Relaxed crystal structures

YMn11Ge11O33(BO3) (P1), relaxed in HSE06:
{"group": "P1", "cell": {"a": 9.282, "b": 9.423, "c": 10.165, "alpha": 73.42, "beta": 72.65, "gamma": 59.31}, "sites": [["Mn", "1a", 0.811, 0.031, 0.089], ["Mn", "1a", 0.4751, 0.7088, 0.4133], ["Mn", "1a", 0.135, 0.3742, 0.7531], ["Mn", "1a", 0.1629, 1.0174, 0.9156], ["Mn", "1a", 0.4998, 0.3422, 0.5813], ["Mn", "1a", 0.8506, 0.6712, 0.2493], ["Mn", "1a", 0.2147, 0.6681, 0.0876], ["Mn", "1a", 0.8255, 0.3363, 0.4117], ["Mn", "1a", 0.5071, 1.0086, 0.754], ["Y", "1a", 0.7461, 0.4183, 0.9507], ["Mn", "1a", 0.1332, 0.707, 0.5794], ["Mn", "1a", 0.4729, 0.0425, 0.2512], ["B", "1a", 0.5769, 0.3362, 0.2675], ["Ge", "1a", 0.223, 0.0819, 0.5599], ["Ge", "1a", 0.8977, 0.7501, 0.8933], ["Ge", "1a", 0.4124, 0.643, 0.7698], ["Ge", "1a", 0.758, 0.9636, 0.4449], ["Ge", "1a", 0.0867, 0.3064, 0.1119], ["Ge", "1a", 0.2253, 0.4169, 0.3896], ["Ge", "1a", 0.8693, 0.1024, 0.7299], ["Ge", "1a", 0.5332, 0.7682, 0.0567], ["Ge", "1a", 0.7705, 0.6181, 0.6071], ["Ge", "1a", 0.1051, 0.9593, 0.2758], ["Ge", "1a", 0.4351, 0.2877, 0.9412], ["O", "1a", 0.7294, 0.9291, 0.2976], ["O", "1a", 0.39, 0.608, 0.6203], ["O", "1a", 0.035, 0.2862, 0.969], ["O", "1a", 0.251, 0.1139, 0.7093], ["O", "1a", 0.587, 0.4058, 0.3634], ["O", "1a", 0.9278, 0.777, 0.0427], ["O", "1a", 0.738, 0.5879, 0.4592], ["O", "1a", 0.4005, 0.2612, 0.7934], ["O", "1a", 0.0773, 0.9266, 0.1272], ["O", "1a", 0.2392, 0.4559, 0.5417], ["O", "1a", 0.5662, 0.7939, 0.2066], ["O", "1a", 0.8868, 0.144, 0.8804], ["O", "1a", 0.7047, 0.2721, 0.1584], ["O", "1a", 0.3969, 0.9496, 0.4562], ["O", "1a", 0.0658, 0.6187, 0.7856], ["O", "1a", 0.2402, 0.7725, 0.8752], ["O", "1a", 0.5847, 0.0895, 0.552], ["O", "1a", 0.9106, 0.4342, 0.2162], ["O", "1a", 0.1035, 0.5866, 0.2807], ["O", "1a", 0.7431, 0.2683, 0.6211], ["O", "1a", 0.4079, 0.9483, 0.9554], ["O", "1a", 0.8875, 0.4529, 0.7215], ["O", "1a", 0.2316, 0.7847, 0.3777], ["O", "1a", 0.5643, 0.1189, 0.0451], ["O", "1a", 0.4329, 0.3084, 0.2899], ["O", "1a", 0.0721, 1.0034, 0.6215], ["O", "1a", 0.7441, 0.6733, 0.9483], ["O", "1a", 0.5694, 0.7143, 0.7213], ["O", "1a", 0.9043, 0.0492, 0.3893], ["O", "1a", 0.2355, 0.3861, 0.0519], ["O", "1a", 0.1338, 0.2774, 0.4479], ["O", "1a", 0.7959, 0.9483, 0.786], ["O", "1a", 0.4827, 0.6097, 0.073], ["O", "1a", 0.8576, 0.7626, 0.5499], ["O", "1a", 0.1848, 0.1081, 0.2194], ["O", "1a", 0.5129, 0.4402, 0.878]]}

Mn11GaGe11O33(BO3) (P1), relaxed in r2SCANh:
{"group": "P1", "cell": {"a": 9.114, "b": 9.173, "c": 10.062, "alpha": 73.93, "beta": 73.33, "gamma": 59.88}, "sites": [["Ga", "1a", 0.8149, 0.0207, 0.0873], ["Mn", "1a", 0.4874, 0.6687, 0.4077], ["Mn", "1a", 0.1507, 0.3517, 0.7504], ["Mn", "1a", 0.1788, 0.993, 0.9148], ["Mn", "1a", 0.5124, 0.3213, 0.5775], ["Mn", "1a", 0.8518, 0.6525, 0.2482], ["Mn", "1a", 0.2178, 0.64, 0.0856], ["Mn", "1a", 0.8475, 0.3097, 0.409], ["Mn", "1a", 0.5235, 0.9764, 0.7533], ["Mn", "1a", 0.7877, 0.3778, 0.9384], ["Mn", "1a", 0.1395, 0.694, 0.5838], ["Mn", "1a", 0.472, 0.0215, 0.2499], ["B", "1a", 0.5885, 0.3201, 0.2531], ["Ge", "1a", 0.2352, 0.0522, 0.5585], ["Ge", "1a", 0.8939, 0.7283, 0.8966], ["Ge", "1a", 0.4324, 0.6207, 0.7701], ["Ge", "1a", 0.7671, 0.9497, 0.4385], ["Ge", "1a", 0.1058, 0.2848, 0.1043], ["Ge", "1a", 0.2352, 0.3954, 0.3857], ["Ge", "1a", 0.8767, 0.0754, 0.7322], ["Ge", "1a", 0.5402, 0.7312, 0.0631], ["Ge", "1a", 0.7838, 0.5965, 0.6058], ["Ge", "1a", 0.1115, 0.9401, 0.2718], ["Ge", "1a", 0.4615, 0.2662, 0.9387], ["O", "1a", 0.7421, 0.9216, 0.2824], ["O", "1a", 0.402, 0.5837, 0.6223], ["O", "1a", 0.0607, 0.2565, 0.9606], ["O", "1a", 0.263, 0.0896, 0.707], ["O", "1a", 0.6038, 0.3862, 0.3528], ["O", "1a", 0.9169, 0.7797, 0.0416], ["O", "1a", 0.7488, 0.5644, 0.4575], ["O", "1a", 0.4209, 0.2354, 0.7938], ["O", "1a", 0.0573, 0.9231, 0.1255], ["O", "1a", 0.2513, 0.4352, 0.5386], ["O", "1a", 0.582, 0.7661, 0.2077], ["O", "1a", 0.8979, 0.1054, 0.8902], ["O", "1a", 0.7217, 0.2457, 0.1449], ["O", "1a", 0.4088, 0.9178, 0.4545], ["O", "1a", 0.0722, 0.5989, 0.7919], ["O", "1a", 0.2539, 0.7477, 0.8756], ["O", "1a", 0.5887, 0.0711, 0.5457], ["O", "1a", 0.9283, 0.4105, 0.2098], ["O", "1a", 0.1045, 0.5675, 0.2807], ["O", "1a", 0.7564, 0.2464, 0.6212], ["O", "1a", 0.422, 0.9183, 0.9585], ["O", "1a", 0.9012, 0.4272, 0.7196], ["O", "1a", 0.2355, 0.7613, 0.3743], ["O", "1a", 0.5908, 0.0889, 0.0444], ["O", "1a", 0.4433, 0.2856, 0.2823], ["O", "1a", 0.0819, 0.9694, 0.6252], ["O", "1a", 0.7512, 0.6352, 0.954], ["O", "1a", 0.5796, 0.7095, 0.7123], ["O", "1a", 0.9134, 0.0396, 0.3876], ["O", "1a", 0.2597, 0.3643, 0.051], ["O", "1a", 0.1427, 0.2503, 0.4444], ["O", "1a", 0.7921, 0.9251, 0.7828], ["O", "1a", 0.4597, 0.5881, 0.1051], ["O", "1a", 0.8731, 0.7449, 0.5409], ["O", "1a", 0.2061, 0.0814, 0.2122], ["O", "1a", 0.543, 0.4182, 0.8769]]}

Mn11ScGe11BO36 (P1), relaxed in HSE06:
{"group": "P1", "cell": {"a": 9.256, "b": 9.18, "c": 10.133, "alpha": 73.23, "beta": 72.99, "gamma": 60.24}, "sites": [["Sc", "1a", 0.8098, 0.0336, 0.0893], ["Mn", "1a", 0.4875, 0.6683, 0.4107], ["Mn", "1a", 0.152, 0.3481, 0.7482], ["Mn", "1a", 0.1833, 0.9854, 0.916], ["Mn", "1a", 0.5115, 0.3216, 0.5713], ["Mn", "1a", 0.8537, 0.6509, 0.2511], ["Mn", "1a", 0.2116, 0.6343, 0.0872], ["Mn", "1a", 0.832, 0.3143, 0.4017], ["Mn", "1a", 0.5227, 0.9722, 0.7571], ["Mn", "1a", 0.7995, 0.3733, 0.9291], ["Mn", "1a", 0.1431, 0.6909, 0.5859], ["Mn", "1a", 0.4708, 0.0237, 0.2533], ["B", "1a", 0.563, 0.3811, 0.2272], ["Ge", "1a", 0.2353, 0.0522, 0.5588], ["Ge", "1a", 0.8953, 0.7231, 0.8975], ["Ge", "1a", 0.436, 0.6175, 0.7699], ["Ge", "1a", 0.7656, 0.951, 0.4414], ["Ge", "1a", 0.1055, 0.2844, 0.1038], ["Ge", "1a", 0.2365, 0.3996, 0.3849], ["Ge", "1a", 0.8775, 0.0746, 0.7259], ["Ge", "1a", 0.5504, 0.7152, 0.0712], ["Ge", "1a", 0.7854, 0.5955, 0.6039], ["Ge", "1a", 0.1143, 0.9383, 0.2739], ["Ge", "1a", 0.455, 0.2678, 0.9372], ["O", "1a", 0.7352, 0.9223, 0.2904], ["O", "1a", 0.4004, 0.5831, 0.6254], ["O", "1a", 0.0654, 0.2501, 0.9613], ["O", "1a", 0.266, 0.0826, 0.7086], ["O", "1a", 0.5941, 0.4092, 0.349], ["O", "1a", 0.9225, 0.7686, 0.0411], ["O", "1a", 0.7494, 0.564, 0.4578], ["O", "1a", 0.4192, 0.2306, 0.7947], ["O", "1a", 0.0688, 0.9147, 0.1279], ["O", "1a", 0.2522, 0.4352, 0.5395], ["O", "1a", 0.5842, 0.7653, 0.2089], ["O", "1a", 0.9024, 0.1066, 0.879], ["O", "1a", 0.7107, 0.2707, 0.1369], ["O", "1a", 0.4065, 0.9187, 0.456], ["O", "1a", 0.0687, 0.5964, 0.7915], ["O", "1a", 0.2632, 0.7373, 0.8809], ["O", "1a", 0.5913, 0.0693, 0.5496], ["O", "1a", 0.932, 0.4093, 0.2087], ["O", "1a", 0.1001, 0.5726, 0.2845], ["O", "1a", 0.7551, 0.2432, 0.6159], ["O", "1a", 0.4273, 0.8902, 0.9626], ["O", "1a", 0.9044, 0.4264, 0.7161], ["O", "1a", 0.236, 0.7628, 0.3782], ["O", "1a", 0.5793, 0.0936, 0.0456], ["O", "1a", 0.4357, 0.3082, 0.2754], ["O", "1a", 0.0817, 0.9702, 0.6227], ["O", "1a", 0.7536, 0.6271, 0.9576], ["O", "1a", 0.5842, 0.7037, 0.7118], ["O", "1a", 0.913, 0.0399, 0.3823], ["O", "1a", 0.2546, 0.3692, 0.0461], ["O", "1a", 0.1504, 0.2497, 0.4445], ["O", "1a", 0.7937, 0.9219, 0.7854], ["O", "1a", 0.4755, 0.559, 0.1309], ["O", "1a", 0.8717, 0.7459, 0.5424], ["O", "1a", 0.2068, 0.0819, 0.2117], ["O", "1a", 0.5416, 0.4157, 0.8769]]}

Mn11ScGe11BO36 (P1), relaxed in r2SCANh:
{"group": "P1", "cell": {"a": 9.134, "b": 9.169, "c": 10.13, "alpha": 73.82, "beta": 73.27, "gamma": 60.28}, "sites": [["Sc", "1a", 0.8163, 0.0225, 0.0866], ["Mn", "1a", 0.4897, 0.669, 0.4077], ["Mn", "1a", 0.1487, 0.3491, 0.7497], ["Mn", "1a", 0.1832, 0.9907, 0.9138], ["Mn", "1a", 0.5102, 0.3226, 0.5772], ["Mn", "1a", 0.852, 0.6503, 0.2489], ["Mn", "1a", 0.2184, 0.6376, 0.0858], ["Mn", "1a", 0.8452, 0.3095, 0.4084], ["Mn", "1a", 0.5245, 0.9766, 0.7529], ["Mn", "1a", 0.786, 0.3808, 0.9353], ["Mn", "1a", 0.1413, 0.6922, 0.5845], ["Mn", "1a", 0.4704, 0.0233, 0.2504], ["B", "1a", 0.5811, 0.3331, 0.2529], ["Ge", "1a", 0.2355, 0.0518, 0.5576], ["Ge", "1a", 0.8958, 0.723, 0.8952], ["Ge", "1a", 0.4321, 0.6217, 0.7692], ["Ge", "1a", 0.7682, 0.9483, 0.4414], ["Ge", "1a", 0.1033, 0.2851, 0.1045], ["Ge", "1a", 0.2324, 0.3978, 0.3868], ["Ge", "1a", 0.8786, 0.0738, 0.7271], ["Ge", "1a", 0.5401, 0.7311, 0.0635], ["Ge", "1a", 0.7837, 0.5967, 0.6054], ["Ge", "1a", 0.1175, 0.9371, 0.2733], ["Ge", "1a", 0.4537, 0.2707, 0.9368], ["O", "1a", 0.7386, 0.9183, 0.2902], ["O", "1a", 0.4024, 0.5839, 0.6226], ["O", "1a", 0.0584, 0.2544, 0.9625], ["O", "1a", 0.264, 0.0877, 0.7058], ["O", "1a", 0.5988, 0.3941, 0.3548], ["O", "1a", 0.9227, 0.7678, 0.04], ["O", "1a", 0.7495, 0.5639, 0.4581], ["O", "1a", 0.4166, 0.2373, 0.7926], ["O", "1a", 0.0721, 0.9144, 0.1267], ["O", "1a", 0.2496, 0.4352, 0.5393], ["O", "1a", 0.5824, 0.7681, 0.2061], ["O", "1a", 0.9025, 0.1076, 0.8799], ["O", "1a", 0.7129, 0.2587, 0.1461], ["O", "1a", 0.4084, 0.9196, 0.4537], ["O", "1a", 0.0715, 0.5957, 0.7898], ["O", "1a", 0.2553, 0.7468, 0.8751], ["O", "1a", 0.5919, 0.0709, 0.5474], ["O", "1a", 0.928, 0.4085, 0.211], ["O", "1a", 0.1023, 0.5685, 0.2822], ["O", "1a", 0.7564, 0.2435, 0.6182], ["O", "1a", 0.4252, 0.9157, 0.9565], ["O", "1a", 0.8992, 0.4282, 0.7194], ["O", "1a", 0.2379, 0.7614, 0.3779], ["O", "1a", 0.5797, 0.096, 0.0432], ["O", "1a", 0.4391, 0.2928, 0.2832], ["O", "1a", 0.0826, 0.9679, 0.6215], ["O", "1a", 0.7495, 0.633, 0.9542], ["O", "1a", 0.5805, 0.7095, 0.711], ["O", "1a", 0.9154, 0.0386, 0.3835], ["O", "1a", 0.2532, 0.3704, 0.0477], ["O", "1a", 0.1424, 0.25, 0.4454], ["O", "1a", 0.7941, 0.9222, 0.7842], ["O", "1a", 0.4566, 0.5894, 0.1093], ["O", "1a", 0.8741, 0.7446, 0.5431], ["O", "1a", 0.2077, 0.0831, 0.2119], ["O", "1a", 0.54, 0.4197, 0.8761]]}
